Relaxed structures: F-43m InP(110) on Cmcm CaPtO3(110)

3 cells of InP(110) on 2 of CaPtO3(110), with [1-1-2] along [001]; the film is strained by +2.1% and +1.4% in the plane and −1.1% along its normal. The learned potential PET-MAD placed the film on the substrate, for up to three pairs of terminations. DFT then relaxed up to 6 Å on each side of the interface, with the rest of the substrate held and the rest of the film rigid, and the same atoms of each slab alone.

The interface (32 Ca, 33 In, 96 O, 33 P and 32 Pt atoms), relaxed in r2SCAN+rVV10:
226
Lattice="0 7.3569 0 -10.3379 0 0 0 0 60.48" pbc="T T F"
O -7.044 3.848 7.567
O -1.875 3.848 7.567
O -7.042 7.208 7.566
O -1.873 7.208 7.566
Ca -5.908 1.849 7.989
Ca -0.739 1.849 7.989
O -9.153 5.524 8.282
O -3.984 5.524 8.282
Pt -8.517 3.723 8.744
Pt -3.348 3.723 8.744
Pt -8.515 7.325 8.742
Pt -3.346 7.325 8.742
O -7.856 1.846 9.039
O -2.688 1.846 9.039
Ca -6.093 5.526 9.011
Ca -0.924 5.526 9.011
O -5.223 0.323 9.784
O -0.054 0.323 9.784
O -5.221 3.361 9.784
O -0.052 3.361 9.784
O -8.089 3.976 10.665
O -2.92 3.976 10.665
O -8.092 7.058 10.664
O -2.923 7.058 10.664
Ca -6.867 1.84 11.027
Ca -1.698 1.84 11.027
O -5.356 5.518 11.338
O -0.187 5.518 11.338
Pt -9.776 3.679 11.7
Pt -4.607 3.679 11.7
Pt -9.777 7.355 11.7
Pt -4.607 7.355 11.7
O -9.006 1.838 11.976
O -3.837 1.838 11.976
Ca -7.371 5.518 12.396
Ca -2.202 5.518 12.396
O -6.296 0.347 12.816
O -1.127 0.347 12.816
O -6.296 3.331 12.816
O -1.127 3.331 12.816
O -9.044 4.026 13.588
O -3.875 4.026 13.588
O -9.044 7.009 13.588
O -3.875 7.009 13.588
Ca -7.898 1.839 13.954
Ca -2.729 1.839 13.954
O -6.342 5.518 14.45
O -1.173 5.518 14.45
Pt -5.563 0 14.699
Pt -0.394 0 14.699
Pt -5.563 3.679 14.699
Pt -0.394 3.679 14.699
O -9.953 1.839 14.947
O -4.784 1.839 14.947
Ca -8.398 5.518 15.443
Ca -3.228 5.518 15.443
O -7.251 0.347 15.809
O -2.082 0.347 15.809
O -7.251 3.331 15.809
O -2.082 3.331 15.809
O -9.999 4.026 16.581
O -4.83 4.026 16.581
O -9.999 7.009 16.581
O -4.83 7.009 16.581
Ca -8.853 1.839 16.947
Ca -3.684 1.839 16.947
O -7.297 5.518 17.443
O -2.128 5.518 17.443
Pt -6.518 0 17.692
Pt -1.349 0 17.692
Pt -6.518 3.679 17.692
Pt -1.349 3.679 17.692
O -5.739 1.839 17.94
O -0.57 1.839 17.94
Ca -9.352 5.518 18.437
Ca -4.184 5.518 18.437
O -8.206 0.347 18.802
O -3.037 0.347 18.802
O -8.206 3.331 18.802
O -3.037 3.331 18.802
O -5.785 4.026 19.575
O -0.616 4.026 19.575
O -5.785 7.009 19.575
O -0.616 7.009 19.575
Ca -9.808 1.839 19.941
Ca -4.639 1.839 19.941
O -8.252 5.518 20.437
O -3.083 5.518 20.437
Pt -7.473 0 20.685
Pt -2.304 0 20.685
Pt -7.473 3.679 20.685
Pt -2.304 3.679 20.685
O -6.694 1.839 20.934
O -1.525 1.839 20.934
Ca -10.307 5.518 21.43
Ca -5.138 5.518 21.43
O -9.161 0.347 21.796
O -3.992 0.347 21.796
O -9.161 3.331 21.796
O -3.992 3.331 21.796
O -6.74 4.026 22.568
O -1.571 4.026 22.568
O -6.74 7.009 22.568
O -1.571 7.009 22.568
Ca -5.594 1.839 22.934
Ca -0.425 1.839 22.934
O -9.207 5.518 23.43
O -4.038 5.518 23.43
Pt -8.428 0 23.679
Pt -3.259 0 23.679
Pt -8.428 3.679 23.679
Pt -3.259 3.679 23.679
O -7.649 1.839 23.927
O -2.48 1.839 23.927
Ca -6.093 5.518 24.424
Ca -0.925 5.518 24.424
O -10.116 0.347 24.789
O -4.947 0.347 24.789
O -10.116 3.331 24.789
O -4.947 3.331 24.789
O -2.56 4.032 25.54
O -7.67 4.042 25.551
O -7.717 7.014 25.551
O -2.52 7.001 25.567
Ca -1.408 1.835 25.924
Ca -6.547 1.853 25.893
O -10.144 5.54 26.398
O -4.983 5.518 26.407
Pt -9.399 3.693 26.65
Pt -9.376 0.014 26.677
Pt -4.225 0.008 26.67
Pt -4.223 3.676 26.685
O -8.623 1.858 26.887
O -3.455 1.84 26.959
Ca -1.827 5.465 27.337
Ca -7.001 5.519 27.383
O -0.833 3.326 27.534
O -5.95 0.38 27.661
O -5.874 3.313 27.813
O -0.675 0.372 27.863
O -8.607 4.041 28.505
O -3.513 4.025 28.595
O -8.61 7.035 28.607
O -3.487 7.035 28.551
Ca -7.472 1.863 28.779
Ca -2.349 1.954 28.963
O -5.893 5.479 29.433
O -0.648 5.55 29.367
Pt -5.11 7.332 29.741
Pt -10.227 7.351 29.746
Pt -5.15 3.606 29.798
Pt -10.175 3.763 29.768
O -4.338 1.786 30.148
O -9.413 1.885 30.134
Ca -2.741 5.529 30.171
Ca -7.919 5.36 30.299
O -1.633 3.522 30.621
O -6.958 3.244 30.681
O -1.695 0.344 30.815
O -6.782 0.112 31.076
In -8.008 1.802 31.784
P -4.537 4.042 32.043
P -9.591 7.144 32.127
In -5.118 6.603 32.19
P -1.234 0.717 32.322
In -2.047 3.217 32.554
In -9.252 5.247 34.034
P -8.167 2.9 34.102
In -5.606 2.917 34.087
P -4.863 0.406 34.364
P -1.392 4.839 34.374
In -2.395 7.172 34.397
In -9.064 1.506 36.135
P -1.321 1.325 36.2
P -8.313 6.389 36.171
P -4.803 3.948 36.273
In -5.762 6.338 36.28
In -2.264 3.7 36.408
P -4.82 0.225 38.296
In -2.247 0.201 38.296
P -8.266 2.677 38.296
In -5.693 2.654 38.296
In -9.139 5.106 38.296
P -1.374 5.129 38.296
In -9.139 1.428 40.354
P -1.374 1.451 40.354
P -4.82 3.903 40.354
In -2.247 3.88 40.354
In -5.693 6.332 40.354
P -8.266 6.356 40.354
P -4.82 0.225 42.412
In -2.247 0.201 42.412
P -8.266 2.677 42.412
In -5.693 2.654 42.412
In -9.139 5.106 42.412
P -1.374 5.129 42.412
In -9.139 1.428 44.47
P -1.374 1.451 44.47
P -4.82 3.903 44.47
In -2.247 3.88 44.47
In -5.693 6.332 44.47
P -8.266 6.356 44.47
P -4.82 0.225 46.528
In -2.247 0.201 46.528
P -8.266 2.677 46.528
In -5.693 2.654 46.528
In -9.139 5.106 46.528
P -1.374 5.129 46.528
In -9.147 1.411 48.551
P -1.39 1.426 48.607
P -4.836 3.878 48.607
In -2.255 3.863 48.551
P -8.282 6.33 48.607
In -5.701 6.316 48.551
P -4.819 0.22 50.629
P -8.265 2.672 50.629
P -1.373 5.125 50.629
In -2.253 0.185 50.713
In -5.699 2.638 50.713
In -9.145 5.09 50.713
In -9.374 1.085 52.244
In -2.482 3.537 52.244
In -5.928 5.989 52.244
P -1.465 1.317 52.889
P -4.911 3.769 52.889
P -8.357 6.221 52.889

The strained slab of F-43m InP(110) alone (33 In and 33 P atoms), relaxed in r2SCAN+rVV10:
66
Lattice="0 7.3569 0 -10.3379 0 0 0 0 34.56" pbc="T T F"
P -1.468 1.315 6.794
P -4.913 3.767 6.794
P -8.359 6.22 6.794
In -9.376 1.083 7.444
In -2.484 3.535 7.445
In -5.929 5.988 7.445
In -2.247 0.199 8.967
In -5.693 2.651 8.967
In -9.139 5.103 8.967
P -4.818 0.226 9.063
P -8.264 2.678 9.063
P -1.372 5.13 9.063
In -9.144 1.414 11.133
P -1.387 1.427 11.085
P -4.833 3.878 11.085
In -2.252 3.866 11.133
P -8.279 6.331 11.085
In -5.698 6.318 11.133
P -4.818 0.225 13.164
In -2.244 0.202 13.164
P -8.264 2.678 13.164
In -5.69 2.654 13.164
In -9.136 5.107 13.164
P -1.372 5.13 13.164
In -9.136 1.428 15.222
P -1.372 1.452 15.222
P -4.818 3.904 15.222
In -2.244 3.881 15.222
In -5.69 6.333 15.222
P -8.264 6.356 15.222
P -4.818 0.225 17.28
In -2.244 0.202 17.28
P -8.264 2.678 17.28
In -5.69 2.654 17.28
In -9.136 5.107 17.28
P -1.372 5.13 17.28
In -9.136 1.428 19.338
P -1.372 1.452 19.338
P -4.818 3.904 19.338
In -2.244 3.881 19.338
In -5.69 6.333 19.338
P -8.264 6.356 19.338
P -4.818 0.225 21.396
In -2.244 0.202 21.396
P -8.264 2.678 21.396
In -5.69 2.654 21.396
In -9.136 5.107 21.396
P -1.372 5.13 21.396
In -9.145 1.412 23.419
In -2.253 3.864 23.419
In -5.699 6.316 23.419
P -1.388 1.426 23.475
P -4.834 3.879 23.475
P -8.28 6.331 23.475
P -4.817 0.221 25.497
P -8.263 2.673 25.497
P -1.371 5.125 25.497
In -2.251 0.186 25.581
In -5.697 2.638 25.581
In -9.143 5.091 25.581
In -9.372 1.085 27.112
In -2.48 3.538 27.112
In -5.926 5.99 27.112
P -1.463 1.317 27.757
P -4.909 3.77 27.757
P -8.355 6.222 27.757

The interface (32 Ca, 33 In, 96 O, 33 P and 32 Pt atoms), relaxed in r2SCAN+rVV10:
226
Lattice="0 7.3569 0 -10.3379 0 0 0 0 60.48" pbc="T T F"
O -9.605 0.928 7.157
O -4.436 0.928 7.157
O -7.191 4.321 7.714
O -2.022 4.321 7.714
Ca -6.016 2.398 7.827
Ca -0.847 2.398 7.827
O -9.485 5.71 8.412
O -4.316 5.71 8.412
Pt -8.913 0.264 8.777
Pt -3.744 0.264 8.777
Pt -8.693 3.95 8.842
Pt -3.524 3.95 8.842
O -7.96 2.01 8.951
O -2.792 2.01 8.951
Ca -6.332 5.598 9.432
Ca -1.163 5.598 9.432
O -5.327 3.416 9.905
O -0.158 3.416 9.905
O -5.32 0.347 9.983
O -0.151 0.347 9.983
O -8.115 3.99 10.746
O -2.946 3.99 10.746
O -8.075 7.033 10.677
O -2.906 7.033 10.677
Ca -6.946 1.832 11.015
Ca -1.777 1.832 11.015
O -5.365 5.515 11.543
O -0.196 5.515 11.543
Pt -9.793 3.674 11.815
Pt -4.623 3.674 11.815
Pt -9.754 7.351 11.824
Pt -4.585 7.351 11.824
O -8.997 1.837 12.051
O -3.828 1.837 12.051
Ca -7.418 5.553 12.524
Ca -2.249 5.553 12.524
O -6.296 0.347 12.917
O -1.127 0.347 12.917
O -6.296 3.331 12.917
O -1.127 3.331 12.917
O -9.044 4.026 13.69
O -3.875 4.026 13.69
O -9.044 7.009 13.69
O -3.875 7.009 13.69
Ca -7.898 1.839 14.056
Ca -2.729 1.839 14.056
O -6.342 5.518 14.552
O -1.173 5.518 14.552
Pt -5.563 0 14.8
Pt -0.394 0 14.8
Pt -5.563 3.679 14.8
Pt -0.394 3.679 14.8
O -9.953 1.839 15.049
O -4.784 1.839 15.049
Ca -8.398 5.518 15.545
Ca -3.228 5.518 15.545
O -7.251 0.347 15.911
O -2.082 0.347 15.911
O -7.251 3.331 15.911
O -2.082 3.331 15.911
O -9.999 4.026 16.683
O -4.83 4.026 16.683
O -9.999 7.009 16.683
O -4.83 7.009 16.683
Ca -8.853 1.839 17.049
Ca -3.684 1.839 17.049
O -7.297 5.518 17.545
O -2.128 5.518 17.545
Pt -6.518 0 17.794
Pt -1.349 0 17.794
Pt -6.518 3.679 17.794
Pt -1.349 3.679 17.794
O -5.739 1.839 18.042
O -0.57 1.839 18.042
Ca -9.352 5.518 18.539
Ca -4.184 5.518 18.539
O -8.206 0.347 18.904
O -3.037 0.347 18.904
O -8.206 3.331 18.904
O -3.037 3.331 18.904
O -5.785 4.026 19.677
O -0.616 4.026 19.677
O -5.785 7.009 19.677
O -0.616 7.009 19.677
Ca -9.808 1.839 20.042
Ca -4.639 1.839 20.042
O -8.252 5.518 20.539
O -3.083 5.518 20.539
Pt -7.473 0 20.787
Pt -2.304 0 20.787
Pt -7.473 3.679 20.787
Pt -2.304 3.679 20.787
O -6.694 1.839 21.036
O -1.525 1.839 21.036
Ca -10.307 5.518 21.532
Ca -5.138 5.518 21.532
O -9.161 0.347 21.898
O -3.992 0.347 21.898
O -9.161 3.331 21.898
O -3.992 3.331 21.898
O -6.74 4.026 22.67
O -1.571 4.026 22.67
O -6.74 7.009 22.67
O -1.571 7.009 22.67
Ca -5.594 1.839 23.036
Ca -0.425 1.839 23.036
O -9.207 5.518 23.532
O -4.038 5.518 23.532
Pt -8.428 0 23.78
Pt -3.259 0 23.78
Pt -8.428 3.679 23.78
Pt -3.259 3.679 23.78
O -7.649 1.839 24.029
O -2.48 1.839 24.029
Ca -6.093 5.518 24.525
Ca -0.925 5.518 24.525
O -10.116 0.347 24.891
O -4.947 0.347 24.891
O -10.116 3.331 24.891
O -4.947 3.331 24.891
O -7.72 4.038 25.64
O -2.509 7.009 25.646
O -2.527 4.024 25.662
O -7.712 7.001 25.654
Ca -6.531 1.804 25.984
Ca -1.427 1.835 26.051
O -10.163 5.528 26.53
O -4.982 5.522 26.502
Pt -9.388 0.007 26.765
Pt -9.395 3.685 26.755
Pt -4.253 3.675 26.772
Pt -4.195 7.349 26.781
O -8.621 1.845 26.99
O -3.464 1.843 27.059
Ca -7.003 5.528 27.491
Ca -1.88 5.503 27.458
O -6.022 3.33 27.655
O -0.758 3.343 27.811
O -5.861 0.349 27.853
O -0.719 0.365 27.904
O -3.326 6.967 28.557
O -8.699 4.029 28.687
O -3.586 3.999 28.705
O -8.667 7.004 28.663
Ca -7.418 1.933 28.86
Ca -2.529 1.78 29.105
O -6.034 5.521 29.55
O -0.845 5.521 29.604
Pt -0.025 3.691 29.787
Pt -10.298 7.335 29.759
Pt -5.226 3.698 29.889
Pt -5.41 0.03 29.969
O -9.469 1.811 30.059
O -4.502 1.821 30.248
Ca -3.08 5.607 30.276
Ca -7.937 5.277 30.559
O -1.683 0.424 31.03
O -1.762 3.446 30.954
O -6.962 3.202 31.068
O -9.35 6.888 31.456
In -8.348 1.543 31.937
P -6.058 0.18 32.092
P -0.566 3.339 32.055
In -5.184 2.552 32.264
P -2.092 0.057 32.562
In -0.089 5.799 32.941
P -1.372 1.335 34.301
In -5.89 6.283 34.266
P -4.838 3.908 34.385
In -9.106 1.448 34.564
In -2.301 3.708 34.568
P -8.502 6.254 34.573
P -4.957 0.122 36.409
In -2.375 0.158 36.426
In -5.715 2.587 36.463
P -1.468 5.088 36.523
P -8.288 2.66 36.607
In -9.247 5.016 36.581
In -9.231 1.36 38.555
P -1.467 1.384 38.555
P -4.913 3.836 38.555
In -2.339 3.813 38.555
P -8.359 6.288 38.555
In -5.785 6.265 38.555
In -2.339 0.134 40.613
P -4.913 0.158 40.613
P -8.359 2.61 40.613
In -5.785 2.587 40.613
In -9.231 5.039 40.613
P -1.467 5.062 40.613
In -9.231 1.36 42.671
P -1.467 1.384 42.671
P -4.913 3.836 42.671
In -2.339 3.813 42.671
P -8.359 6.288 42.671
In -5.785 6.265 42.671
In -2.339 0.134 44.729
P -4.913 0.158 44.729
P -8.359 2.61 44.729
In -5.785 2.587 44.729
In -9.231 5.039 44.729
P -1.467 5.062 44.729
In -9.231 1.36 46.787
P -1.467 1.384 46.787
P -4.913 3.836 46.787
In -2.339 3.813 46.787
P -8.359 6.288 46.787
In -5.785 6.265 46.787
In -2.348 0.118 48.81
In -5.794 2.57 48.81
In -9.24 5.022 48.81
P -4.929 0.132 48.867
P -8.375 2.585 48.867
P -1.483 5.037 48.867
P -1.466 1.379 50.888
P -4.912 3.831 50.888
P -8.358 6.284 50.888
In -9.238 1.344 50.972
In -2.346 3.797 50.972
In -5.792 6.249 50.972
In -6.021 2.244 52.504
In -9.467 4.696 52.504
In -2.575 7.148 52.504
P -5.004 0.023 53.148
P -8.45 2.476 53.148
P -1.558 4.928 53.148
